Relaxed crystal structures

LiV4NS4 (R-3m), relaxed in LDA:
{"group": "R-3m", "cell": {"a": 3.115, "c": 43.179}, "sites": [["N", "3a", 0, 0, 0], ["Li", "3b", 0, 0, 0.5], ["V", "6c", 0, 0, 0.3544], ["V", "6c", 0, 0, 0.4273], ["S", "6c", 0, 0, 0.7265], ["S", "6c", 0, 0, 0.7945]]}
